Relaxed point defects in HoFe6Ge6 (Cmcm)

Each is one defect in a periodic cell, named by the atoms that it adds and removes. Nearby atoms may have rearranged, and its site needn't be the most stable one. Unless it was free, the lattice is the bulk crystal's, which may come from another functional.

One Ho vacancy (Fe48Ge48Ho7), relaxed in r2SCAN:
103
Lattice="-8.1622 0 5.1174 -16.3243 0 0 -32.6487 -17.6649 0" pbc="T T T"
Ge -46.341 -15.462 1.279
Ge -43.71 -15.46 1.279
Ge -37.912 -15.46 1.279
Ge -35.281 -15.461 1.279
Ho -40.811 -15.414 1.279
Ge -32.648 -12.66 1.279
Ge -36.734 -12.556 1.279
Ge -28.563 -12.555 1.279
Ge -40.811 -12.484 1.279
Fe -38.771 -11.051 1.279
Fe -34.673 -11.056 1.279
Fe -30.623 -11.056 1.279
Fe -26.526 -11.051 1.279
Ge -32.648 -9.591 1.279
Ge -28.569 -9.584 1.279
Ge -24.486 -9.56 1.279
Ge -20.404 -9.584 1.279
Ho -28.567 -6.584 1.279
Ge -25.742 -6.629 1.279
Ge -23.231 -6.629 1.279
Ho -20.406 -6.584 1.279
Ge -17.58 -6.632 1.279
Ge -15.068 -6.632 1.279
Ge -24.486 -3.68 1.279
Ge -16.324 -3.679 1.279
Ge -20.404 -3.615 1.279
Ge -12.244 -3.615 1.279
Fe -18.354 -2.194 1.279
Fe -14.295 -2.194 1.279
Fe -10.208 -2.195 1.279
Fe -6.117 -2.196 1.279
Ge -12.239 -0.685 1.279
Ge -8.162 -0.719 1.279
Ge -4.086 -0.685 1.279
Ge -16.324 -0.589 1.279
Fe -42.833 -17.651 2.56
Fe -38.789 -17.651 2.56
Fe -42.837 -13.261 2.56
Fe -38.784 -13.261 2.56
Fe -34.706 -13.247 2.564
Fe -30.591 -13.247 2.564
Fe -34.692 -8.843 2.56
Fe -30.605 -8.843 2.56
Fe -26.529 -8.841 2.562
Fe -22.444 -8.841 2.562
Fe -26.524 -4.408 2.56
Fe -22.449 -4.408 2.56
Fe -18.363 -4.408 2.559
Fe -14.285 -4.408 2.559
Fe -18.375 -0.006 2.563
Fe -14.274 -0.007 2.563
Ge -48.973 -16.841 3.714
Ge -32.649 -14.057 3.701
Ge -53.054 -16.946 3.838
Ge -44.892 -16.946 3.838
Fe -42.867 -15.459 3.825
Fe -38.755 -15.459 3.825
Ge -44.892 -14.045 3.838
Ge -36.73 -14.045 3.838
Ge -42.064 -11.059 3.843
Ge -39.557 -11.059 3.843
Ho -36.729 -11.077 3.838
Ge -33.902 -11.059 3.833
Ge -31.395 -11.059 3.833
Ho -28.567 -11.077 3.838
Ge -36.73 -8.088 3.838
Ge -32.648 -8.134 3.831
Ge -28.567 -8.088 3.838
Ge -24.486 -8.134 3.846
Fe -34.684 -6.624 3.838
Fe -30.613 -6.625 3.838
Fe -26.522 -6.624 3.838
Fe -22.451 -6.625 3.838
Ge -24.486 -5.192 3.842
Ge -16.324 -5.192 3.834
Ge -28.567 -5.123 3.838
Ge -20.405 -5.123 3.838
Ge -21.661 -2.2 3.837
Ge -19.15 -2.199 3.839
Ho -16.324 -2.204 3.824
Ge -13.499 -2.2 3.839
Ge -10.987 -2.199 3.837
Fe -51.029 -15.459 3.851
Fe -46.917 -15.459 3.851
Ho -24.486 -2.204 3.852
Ge -40.811 -16.841 3.962
Ge -40.811 -14.057 3.975
Fe -50.995 -17.651 5.116
Fe -46.951 -17.651 5.116
Fe -46.946 -13.261 5.116
Fe -34.675 -13.261 5.116
Fe -42.868 -13.247 5.113
Fe -38.753 -13.247 5.113
Fe -38.767 -8.843 5.116
Fe -34.691 -8.841 5.114
Fe -30.606 -8.841 5.114
Fe -26.53 -8.843 5.116
Fe -30.611 -4.408 5.116
Fe -26.525 -4.408 5.117
Fe -22.448 -4.408 5.117
Fe -18.362 -4.408 5.116
Fe -22.436 -0.007 5.113
Fe -10.213 -0.006 5.113

One Fe vacancy (Fe47Ge48Ho8, net moment 3.2 μB), relaxed in r2SCAN:
103
Lattice="-8.1622 0 5.1174 -16.3243 0 0 -32.6487 -17.6649 0" pbc="T T T"
Fe -38.775 -17.661 0
Fe -38.77 -13.249 0
Fe -26.552 -13.249 0.002
Fe -30.602 -8.839 0.002
Fe -26.53 -8.84 0.001
Fe -22.441 -8.836 0
Fe -18.367 -8.84 0.002
Fe -22.446 -4.416 0
Fe -18.366 -4.416 0
Fe -14.284 -4.416 0
Fe -10.202 -4.416 0
Ge -28.629 -12.564 1.248
Ge -32.598 -12.471 1.243
Ge -43.649 -15.461 1.278
Ge -37.989 -15.459 1.282
Ge -46.167 -15.433 1.263
Ho -40.821 -15.407 1.284
Ge -35.473 -15.447 1.29
Ho -32.645 -15.413 1.281
Ge -40.813 -12.458 1.288
Ge -36.725 -12.549 1.281
Fe -38.77 -11.045 1.283
Fe -34.681 -11.048 1.287
Fe -30.608 -11.042 1.287
Fe -26.528 -11.046 1.291
Ge -32.645 -9.558 1.282
Ge -28.568 -9.591 1.279
Ge -24.482 -9.552 1.294
Ge -20.406 -9.587 1.281
Ho -28.569 -6.588 1.281
Ge -25.745 -6.628 1.279
Ge -23.231 -6.632 1.278
Ho -20.405 -6.588 1.281
Ge -17.581 -6.634 1.281
Ge -15.068 -6.631 1.279
Ge -24.487 -3.706 1.28
Ge -16.324 -3.706 1.278
Ge -20.405 -3.621 1.281
Ge -12.244 -3.621 1.279
Fe -18.365 -2.204 1.279
Fe -14.281 -2.205 1.28
Fe -10.208 -2.205 1.277
Fe -6.12 -2.205 1.28
Ge -16.322 -0.734 1.279
Ge -12.248 -0.684 1.28
Ge -8.164 -0.738 1.278
Ge -4.08 -0.699 1.279
Fe -51.01 -17.662 2.558
Fe -38.768 -13.261 2.553
Fe -42.851 -13.249 2.559
Fe -34.689 -13.249 2.559
Fe -30.611 -13.236 2.565
Fe -34.693 -8.836 2.559
Fe -30.602 -8.831 2.562
Fe -26.535 -8.827 2.555
Fe -22.44 -8.821 2.552
Fe -26.527 -4.416 2.559
Fe -22.446 -4.417 2.558
Fe -18.365 -4.416 2.559
Fe -14.284 -4.416 2.559
Fe -14.29 -0.011 2.566
Fe -10.195 -0.006 2.562
Fe -6.128 -0.001 2.556
Ge -53.058 -16.939 3.835
Ge -48.972 -16.91 3.836
Ge -44.897 -16.945 3.823
Ge -40.811 -16.906 3.838
Fe -46.932 -15.452 3.834
Fe -42.85 -15.451 3.826
Fe -38.77 -15.456 3.831
Fe -34.697 -15.449 3.831
Ge -44.89 -14.039 3.829
Ge -32.653 -13.948 3.836
Ho -36.733 -11.084 3.837
Ge -33.906 -11.051 3.827
Ho -28.558 -11.09 3.833
Ge -42.054 -11.036 3.839
Ge -31.39 -11.038 3.835
Ge -36.733 -8.098 3.839
Ge -32.649 -8.133 3.839
Ge -28.566 -8.095 3.84
Ge -24.482 -8.148 3.837
Fe -34.689 -6.628 3.838
Fe -30.61 -6.627 3.837
Fe -26.522 -6.628 3.84
Fe -22.449 -6.627 3.838
Ge -24.486 -5.211 3.838
Ge -16.325 -5.212 3.836
Ge -28.567 -5.126 3.838
Ge -20.406 -5.126 3.839
Ho -24.485 -2.245 3.836
Ge -21.661 -2.202 3.838
Ge -19.149 -2.199 3.837
Ho -16.325 -2.245 3.837
Ge -13.499 -2.2 3.839
Ge -10.984 -2.204 3.839
Ge -36.78 -14.027 3.874
Ge -40.749 -13.933 3.869
Ge -39.536 -11.065 3.855
Fe -55.1 -17.659 5.115
Fe -51.011 -17.657 5.115
Fe -42.848 -17.657 5.116
Fe -42.826 -13.249 5.115

One Ge vacancy (Fe48Ge47Ho8), relaxed in r2SCAN:
103
Lattice="-8.1622 0 5.1174 -16.3243 0 0 -32.6487 -17.6649 0" pbc="T T T"
Fe -26.533 -8.828 0.009
Fe -22.44 -8.827 0.009
Fe -22.447 -4.418 0.002
Fe -18.362 -4.429 0.008
Fe -14.286 -4.429 0.008
Fe -10.201 -4.419 0.002
Fe -14.289 -0.001 0
Fe -10.197 -0.001 0
Fe -6.128 0 0
Fe -2.036 -0.001 0
Ge -46.15 -15.465 1.279
Ge -43.635 -15.459 1.279
Ge -37.987 -15.458 1.279
Ge -35.472 -15.466 1.279
Ho -40.811 -15.405 1.279
Ho -32.649 -15.381 1.279
Ge -36.742 -12.541 1.279
Ge -28.556 -12.541 1.279
Ge -40.811 -12.439 1.279
Ge -32.649 -12.35 1.279
Fe -34.712 -11.044 1.279
Fe -30.586 -11.043 1.279
Fe -26.522 -11.034 1.279
Fe -22.452 -11.033 1.279
Ge -28.576 -9.571 1.279
Ge -20.397 -9.571 1.279
Ge -24.486 -9.513 1.279
Ge -17.563 -6.724 1.279
Ge -15.085 -6.722 1.279
Ho -28.578 -6.577 1.279
Ge -25.738 -6.641 1.279
Ge -23.234 -6.64 1.279
Ho -20.395 -6.577 1.279
Ge -24.486 -3.716 1.279
Ge -16.324 -3.719 1.279
Ge -20.404 -3.624 1.279
Ge -12.244 -3.624 1.279
Fe -18.367 -2.209 1.279
Fe -14.282 -2.209 1.279
Fe -10.206 -2.207 1.279
Fe -6.119 -2.207 1.279
Ge -16.324 -0.742 1.279
Ge -12.244 -0.709 1.279
Ge -8.162 -0.748 1.279
Ge -4.081 -0.709 1.279
Fe -26.533 -8.828 2.55
Fe -22.44 -8.827 2.55
Fe -34.699 -13.257 2.561
Fe -30.599 -13.257 2.561
Fe -42.849 -13.238 2.564
Fe -38.773 -13.237 2.564
Fe -34.717 -8.83 2.565
Fe -30.58 -8.829 2.565
Fe -26.525 -4.419 2.557
Fe -22.447 -4.418 2.557
Fe -18.362 -4.429 2.551
Fe -14.286 -4.429 2.551
Fe -18.36 -0.001 2.559
Fe -14.289 -0.001 2.559
Fe -10.197 -0.001 2.559
Fe -6.128 0 2.559
Ge -32.649 -8.207 3.717
Ge -53.054 -16.956 3.838
Ge -44.892 -16.956 3.838
Ge -48.973 -16.914 3.834
Ge -40.811 -16.914 3.843
Fe -51.012 -15.458 3.841
Fe -46.934 -15.457 3.841
Fe -42.85 -15.458 3.836
Fe -38.772 -15.457 3.836
Ge -44.892 -14.045 3.838
Ge -36.73 -14.045 3.838
Ge -40.811 -13.924 3.846
Ge -32.649 -13.924 3.83
Ho -36.73 -11.084 3.838
Ho -28.568 -11.084 3.838
Ge -33.892 -10.993 3.773
Ge -31.405 -10.992 3.773
Ge -36.73 -8.086 3.838
Ge -28.567 -8.086 3.838
Fe -34.692 -6.621 3.849
Fe -30.605 -6.621 3.849
Fe -26.529 -6.621 3.827
Fe -22.443 -6.621 3.827
Ge -24.486 -5.242 3.848
Ge -16.324 -5.242 3.828
Ge -28.567 -5.123 3.838
Ge -20.405 -5.123 3.838
Ho -24.486 -2.258 3.839
Ho -16.324 -2.258 3.837
Ge -21.663 -2.207 3.839
Ge -19.148 -2.208 3.837
Ge -13.501 -2.207 3.837
Ge -10.986 -2.208 3.839
Ge -42.054 -10.993 3.903
Ge -39.567 -10.992 3.903
Ge -24.486 -8.207 3.959
Fe -42.861 -13.257 5.115
Fe -38.762 -13.257 5.115
Fe -46.935 -13.237 5.112
Fe -34.687 -13.238 5.112
Fe -38.743 -8.829 5.112
Fe -26.554 -8.83 5.111
